Relaxed structures: amorphous Sn75Ga20Zn5 oxide

A learned potential made each cell by melting and quenching, and DFT then relaxed it at 0 K.

A cell of the glass, with its volume free (Ga6O63Sn26Zn2), relaxed in r2SCAN+rVV10:
97
Lattice="10.6052 0 0 0 10.6052 0 0 0 10.6052" pbc="T T T"
O 0.338 5.708 0.111
O 7.708 6.376 0.206
O 5.047 2.227 0.308
O 7.849 1.819 0.391
O 2.335 8.099 0.44
O 9.886 8.698 0.412
Ga 3.625 6.855 0.582
O 2.199 0.578 0.666
Sn 6.595 8.045 0.657
Sn 6.262 0.688 0.808
Zn 3.415 9.628 0.796
O 2.854 3.499 1.013
Sn 0.865 4.131 1.263
Zn 0.687 7.431 1.305
Sn 4.912 3.994 1.364
O 7.49 9.688 1.418
O 4.776 8.337 1.745
O 4.494 0.365 1.863
O 9.489 4.085 1.885
O 4.364 5.815 1.961
O 6.834 4.071 2.06
Sn 8.191 5.635 2.055
Sn 9.432 9.611 2.144
Sn 2.883 1.792 2.159
Sn 8.193 2.507 2.284
O 9.606 0.993 2.389
O 1.496 5.771 2.422
O 6.865 7.09 2.542
O 9.585 7.063 2.499
O 0.794 9.29 2.547
O 6.669 1.249 2.792
O 1.186 2.68 2.823
O 4.341 2.996 3.231
Sn 5.067 7.292 3.458
Sn 5.123 0.264 3.738
O 2.991 0.435 3.735
Ga 10.579 1.777 3.87
O 3.159 7.754 4.043
O 8.806 9.103 4.04
O 8.94 2.752 4.138
O 8.185 5.42 4.271
Sn 1.833 6.237 4.326
Sn 1.723 9.547 4.299
O 5.834 9.099 4.387
Sn 9.422 7.204 4.513
O 0.282 0.286 4.915
O 5.298 5.83 4.89
O 0.717 7.916 4.926
O 0.036 5.618 5.005
Sn 4.386 3.834 5.212
O 2.569 4.642 5.177
O 8.09 0.762 5.499
O 5.281 1.067 5.497
Sn 9.453 4.149 5.459
Sn 7.58 9.398 5.648
O 0.224 2.736 5.73
O 6.326 3.603 5.79
Ga 6.926 5.657 5.897
O 7.867 7.43 5.856
O 3.167 2.247 5.973
O 2.735 9.884 6.037
Sn 9.916 0.854 6.646
Sn 6.816 1.821 6.688
Ga 3.919 0.749 6.821
O 8.426 4.943 6.897
Sn 1.889 3.203 7.136
O 9.3 9.581 7.091
O 6.456 10.084 7.142
O 1.702 7.028 7.33
O 3.956 4.306 7.377
O 0.961 1.342 7.636
O 4.32 7.739 7.56
O 8.581 2.083 7.682
Sn 2.478 8.778 7.673
O 0.561 4.424 7.842
O 6.442 6.08 7.787
O 5.333 1.771 7.999
O 3.799 10.205 8.318
Sn 4.55 5.881 8.485
Sn 5.579 9.02 8.539
O 9.732 7.032 8.619
O 2.724 2.383 8.896
Sn 8.155 5.759 8.863
Sn 0.967 6.046 8.875
O 1.053 9.531 8.877
Sn 9.528 9.094 9.089
Ga 4.472 2.885 9.197
O 7.468 8.556 9.305
O 9.75 0.531 9.504
Sn 1.19 1.021 9.625
Ga 9.07 2.378 9.625
O 2.877 5.875 9.644
O 8.405 4.061 9.695
O 5.136 4.496 9.912
O 5.121 7.302 9.986
O 5.41 9.871 10.336
O 0.243 2.686 10.433

A cell of the glass, with its volume free (Ga8O65Sn26Zn), relaxed in r2SCAN+rVV10:
100
Lattice="10.8316 0 0 0 10.8316 0 0 0 10.8316" pbc="T T T"
O 9.211 10.518 0.041
O 6.572 1.319 0.134
O 1.118 9.089 0.121
O 9.39 8.084 0.615
O 8.378 5.158 0.69
Zn 2.793 2.732 0.783
O 6.476 9.33 0.868
O 4.866 2.897 1.08
Sn 1.96 10.59 1.102
O 2.992 6.857 1.182
Sn 4.927 8.114 1.159
Sn 6.59 4.434 1.367
O 5.777 6.278 1.604
O 0.52 6.413 1.678
Sn 8.249 9.5 1.665
O 10.286 3.785 1.812
Sn 9.331 6.475 1.829
O 3.725 9.849 1.778
O 1.481 1.507 1.897
Sn 5.993 1.479 2.121
O 7.59 2.767 2.255
O 2.396 3.941 2.358
O 9.608 10.485 2.684
Sn 2.183 5.931 2.838
O 8.054 7.835 2.863
Sn 0.705 2.893 3.015
O 1.459 9.953 3.062
O 6.882 10.805 3.098
O 4.826 7.995 3.201
O 6.309 4.517 3.423
Ga 5.484 6.242 3.526
O 4.699 1.779 3.643
O 8.936 5.62 3.637
Sn 3.244 9.156 3.659
O 3.865 5.37 3.935
O 2.138 7.536 4.012
Sn 8.161 3.709 4.091
Sn 3.783 3.396 4.24
Sn 10.655 9.973 4.238
O 10.12 3.03 4.408
O 0.996 5.31 4.449
O 10.262 8.006 4.54
O 1.899 2.779 4.723
Sn 8.321 7.262 4.818
Sn 7.294 0.18 5.073
O 6.356 6.663 5.127
O 7.38 2.204 5.284
O 3.718 9.991 5.289
O 9.301 0.197 5.361
Ga 0.834 7.009 5.37
O 7.626 9.072 5.626
O 0.858 10.821 5.799
O 8.28 4.551 5.896
Sn 0.566 3.888 5.956
O 4.399 3.501 6.184
O 5.855 0.173 6.405
O 1.405 8.335 6.527
Ga 5.318 6.824 6.63
Ga 2.455 10.235 6.572
O 3.487 6.435 6.667
O 0.25 5.745 6.804
O 8.814 7.151 6.765
Sn 4.94 1.739 7.086
O 10.248 2.637 7.05
Sn 10.232 0.515 7.166
O 2.98 1.16 7.194
Sn 8.183 3.071 7.209
O 1.89 3.7 7.52
O 5.783 8.322 7.544
O 8.333 1.071 7.731
Sn 7.796 8.662 7.696
Ga 2.439 7.631 7.841
Sn 3.581 4.768 7.898
O 5.549 5.523 7.952
O 6.371 2.792 8.123
O 3.158 9.342 8.083
O 9.535 9.618 8.224
Sn 9.835 6.254 8.321
O 8.604 4.619 8.522
O 0.647 0.56 8.691
Sn 2.064 1.953 8.868
Sn 4.983 9.686 8.896
O 4.942 0.849 8.951
Ga 7.026 5.48 9.099
O 2.588 6.266 9.112
O 8.009 7.094 9.134
O 0.306 7.717 9.075
O 6.999 9.917 9.073
O 3.82 3.206 9.167
Sn 8.013 0.724 9.706
O 8.958 2.452 9.893
Ga 5.454 2.553 9.942
O 10.721 5.496 10.035
Ga 10.261 9.176 10.005
O 4.379 8.308 10.14
O 1.242 3.119 10.318
O 6.195 4.325 10.27
O 2.826 0.938 10.548
Sn 10.169 3.7 10.697
Sn 1.404 6.922 10.684

A cell of the glass, with its volume free (Ga6O63Sn26Zn2), relaxed in r2SCAN+rVV10:
97
Lattice="10.5842 0 0 0 10.5842 0 0 0 10.5842" pbc="T T T"
O 8.492 4.949 0.028
O 10.108 0.192 0.076
O 1.28 1.956 0.133
O 9.609 7.554 0.123
Sn 6.437 10.265 0.207
O 1.001 5.454 0.506
O 3.838 5.736 0.651
Sn 1.736 0.06 0.937
O 5.522 1.354 0.924
O 3.397 3.108 0.914
Sn 2.143 7.066 1.035
O 8.1 9.552 1.127
O 6.455 7.328 1.203
O 9.898 3.153 1.282
O 6.368 4.208 1.267
O 3.785 8.167 1.347
Sn 1.381 3.499 1.469
Ga 8.355 7.641 1.526
Ga 8.32 4.214 1.755
Zn 9.333 0.146 1.988
Sn 4.473 4.414 2.075
O 5.686 9.789 2.206
O 0.538 9.905 2.334
O 8.607 5.927 2.397
O 2.92 0.798 2.491
Sn 5.214 7.939 2.741
O 2.386 4.726 2.755
O 1.398 7.288 2.942
Sn 4.922 0.903 2.954
O 0.997 2.468 3.233
O 9.064 8.204 3.3
O 5.035 2.99 3.428
O 8.194 3.329 3.354
O 4.689 5.964 3.362
O 9.346 0.863 3.697
O 6.643 1.038 4.021
Sn 0.278 8.892 4.009
O 6.535 7.476 4.213
Sn 1.512 5.727 4.302
Sn 8.324 6.459 4.257
Sn 9.885 2.737 4.381
O 10.356 4.745 4.543
O 4.096 8.343 4.508
Sn 2.269 1.577 4.557
Sn 6.686 3.027 4.693
O 4.002 0.561 4.827
Ga 8.089 0.296 4.99
O 1.602 10.124 5.065
O 7.286 4.968 5.228
O 0.344 7.254 5.249
Sn 4.886 6.659 5.319
O 2.957 3.245 5.436
O 9.605 9.7 5.581
O 8.347 2.205 5.742
O 2.899 6.11 5.67
Ga 3.294 9.511 5.709
O 0.56 1.864 5.794
O 8.36 7.144 6.082
O 5.798 2.51 6.453
O 5.218 5.201 6.628
O 7.221 0.045 6.651
Sn 0.066 0.223 6.956
O 5.893 7.614 6.986
O 2.183 8.321 7.007
Sn 4.134 3.512 7.067
Sn 10.052 7.492 7.058
Sn 7.117 5.853 7.283
O 4.173 9.87 7.335
Ga 2.506 6.496 7.593
Sn 7.394 1.88 7.728
Sn 6.088 9.474 7.824
O 7.62 3.958 7.968
O 2.843 4.746 8.015
O 9.381 1.327 8.111
O 10.115 9.115 8.137
O 1.517 0.245 8.229
O 3.139 2.162 8.235
O 0.716 6.401 8.194
O 8.78 6.454 8.335
Zn 1.643 3.322 8.466
Sn 2.723 9.323 8.754
O 5.881 0.806 8.888
O 5.152 3.438 9.114
O 10.535 3.772 9.069
O 3.321 7.341 9.136
O 6.227 5.967 9.197
O 7.643 9.538 9.213
Sn 10.074 5.709 9.7
O 5.265 8.97 9.706
Sn 4.22 1.889 9.941
Sn 6.832 4.122 9.871
Ga 9.36 9.224 9.852
Sn 9.834 2.113 10.003
O 7.813 2.245 9.969
O 3.32 0.099 10.253
Sn 5.007 7.075 10.286
O 1.56 8.774 10.542

A cell of the glass, with its volume free (Ga6O63Sn26Zn2), relaxed in r2SCAN+rVV10:
97
Lattice="10.5622 0 0 0 10.5622 0 0 0 10.5622" pbc="T T T"
O 8.029 1.052 0.093
O 1.175 7.988 0.125
O 1.862 0.391 0.335
Ga 8.198 9.692 0.402
O 2.278 3.303 0.747
O 10.314 2.847 0.78
Sn 7.121 5.217 0.815
Zn 3.786 10.409 0.761
Sn 3.828 4.586 0.902
O 5.405 3.23 1.042
O 5.243 5.98 1.061
O 2.182 5.791 1.195
O 9.294 8.413 1.214
O 3.969 8.463 1.25
O 9.852 5.829 1.432
Sn 0.705 4.401 1.548
Sn 8.573 2.219 1.581
O 6.79 9.314 1.6
Sn 2.179 7.731 1.947
O 7.961 3.994 2.116
O 7.289 6.716 2.247
O 4.177 0.825 2.339
Sn 5.43 7.611 2.445
O 6.857 1.547 2.572
O 9.194 0.73 2.817
O 3.748 3.99 2.948
Sn 5.176 2.49 3.003
Sn 9.09 7.232 2.982
O 2.109 9.375 3.163
O 3.562 6.961 3.298
O 0.522 7.431 3.266
Sn 7.241 10.304 3.275
O 1.564 1.582 3.359
O 0.842 4.34 3.562
Ga 3.041 0.352 3.713
O 5.524 9.154 3.824
Ga 10.483 1.163 4.12
O 8.394 8.847 4.08
Sn 2.421 3.146 4.345
O 8.662 5.671 4.414
O 5.762 6.423 4.38
O 4.026 1.848 4.586
O 6.212 3.435 4.594
Ga 9.96 4.427 4.82
Sn 1.272 8.644 4.889
O 9.861 2.613 5.077
O 0.041 10.187 5.085
O 6.571 0.479 5.152
Sn 3.856 6.239 5.151
Sn 6.881 5.228 5.528
O 2.979 10.103 5.511
O 2.831 4.565 5.669
O 1.98 6.968 5.697
Sn 5.547 9.328 5.803
O 10.161 7.811 5.91
Ga 9.011 9.285 5.894
O 1.864 2.098 6.005
Sn 6.417 2.169 6.227
O 4.299 7.882 6.323
O 7.258 8.527 6.506
O 7.749 3.636 6.581
O 10.365 4.837 6.621
O 5.059 5.336 6.674
O 8.769 0.298 6.803
O 4.585 2.586 6.985
Zn 0.348 2.679 6.98
Sn 3.173 0.968 7.061
O 7.759 5.949 7.32
Sn 0.504 6.633 7.338
O 4.965 10.438 7.362
Sn 3.538 4.251 7.641
O 1.532 8.348 7.893
O 1.409 0.682 8.183
O 6.805 1.706 8.218
O 2.591 5.995 8.194
Sn 3.521 7.729 8.171
O 1.772 3.466 8.345
Sn 8.721 4.373 8.282
Sn 7.464 7.64 8.331
O 9.651 2.571 8.459
O 9.553 7.823 8.484
Sn 8.644 0.804 8.666
O 5.468 7.878 8.817
O 3.651 1.678 9.066
O 10.313 5.448 9.139
Ga 5.408 9.797 9.13
O 7.386 9.523 9.218
O 3.418 9.382 9.278
O 4.478 4.217 9.467
Sn 1.245 9.644 9.461
Sn 5.532 2.39 9.685
Sn 1.793 2.077 9.79
O 7.351 3.904 9.787
O 9.892 10.197 9.762
O 7.848 6.604 10.085
O 5.443 0.505 10.429
Sn 9.888 7.062 10.36

A cell of the glass, with its volume free (Ga8O65Sn26Zn), relaxed in r2SCAN+rVV10:
100
Lattice="10.8298 0 0 0 10.8298 0 0 0 10.8298" pbc="T T T"
Sn 1.542 8.564 0.087
Sn 4.388 10.388 0.137
O 10.682 4.476 0.208
O 3.527 1.194 0.795
O 10.397 8.064 0.82
O 2.182 3.327 0.923
O 3.61 8.585 0.865
Sn 1.405 1.269 1.179
Sn 7.155 5.103 1.196
O 1.622 6.683 1.204
O 4.139 5.991 1.314
O 1.257 10.108 1.368
O 10.311 1.717 1.474
Sn 10.488 6.131 1.463
O 5.716 9.8 1.507
Sn 4.035 2.989 1.81
Sn 5.121 7.814 2.022
O 6.042 3.692 2.218
Zn 10.465 9.259 2.27
O 8.749 5.555 2.387
O 6.396 6.324 2.63
Sn 2.603 6.124 2.839
O 7.474 1.116 2.911
O 2.286 1.803 2.956
Sn 9.432 1.524 3.194
O 4.943 1.648 3.293
O 3.165 4.241 3.332
O 0.588 5.491 3.326
O 6.665 8.635 3.372
Sn 6.096 10.569 3.355
O 9.753 7.729 3.466
O 10.196 10.543 3.568
Ga 6.624 2.71 3.692
Sn 7.896 7.076 3.746
O 4.045 7.343 3.679
O 8.5 3.252 3.868
O 4.193 10.062 3.925
O 1.675 7.704 4.083
Ga 3.314 0.857 4.215
Ga 1.834 3.219 4.283
O 0.105 2.358 4.357
Sn 0.073 6.898 4.911
O 1.944 10.471 4.878
Sn 3.102 8.74 5.035
O 6.519 10.698 5.335
O 2.926 2.205 5.447
Sn 9.798 3.704 5.396
O 9.211 5.714 5.379
O 9.153 0.916 5.497
Sn 0.045 10.697 5.473
O 6.319 2.656 5.56
O 7.87 7.933 5.573
O 0.947 4.244 5.676
O 6.483 5.665 5.987
O 10.542 8.803 6.035
O 3.342 5.806 6.242
O 4.838 8.5 6.32
Ga 6.677 9.123 6.372
Sn 7.52 1.243 6.556
O 8.57 3.12 6.848
O 0.618 6.488 6.823
Ga 8.198 6.598 6.86
O 2.302 8.657 6.949
Ga 2.496 1.509 7.126
Sn 6.634 4 7.114
Sn 4.962 6.553 7.106
O 0.672 0.861 7.171
O 3.814 0.284 7.282
Sn 1.898 4.983 7.337
O 7.473 10.331 7.596
O 6.709 7.607 7.849
Sn 0.339 8.229 7.91
O 2.42 3.091 8.072
O 6.42 2.303 8.184
O 7.954 5.207 8.21
O 9.272 7.432 8.203
Sn 3.756 9.342 8.174
O 5.216 4.91 8.319
O 0.056 4.131 8.448
O 4.144 7.342 8.806
Ga 10.639 0.656 8.886
O 8.879 1.184 9.093
O 0.003 9.72 9.192
O 5.424 9.801 9.331
O 2.525 5.198 9.369
O 1.308 7.383 9.382
Sn 9.271 4.495 9.557
Sn 7.758 7.471 9.602
Sn 7.379 10.737 9.578
O 2.722 9.974 9.777
Sn 1.45 3.591 9.923
O 0.949 1.627 10.012
Ga 6.155 2.724 9.994
Sn 4.325 5.721 10.111
O 7.677 3.689 10.603
O 7.947 9.151 10.552
O 6.191 1.053 10.713
O 4.792 3.73 10.748
O 8.756 6.117 10.71
O 6.217 6.486 10.703
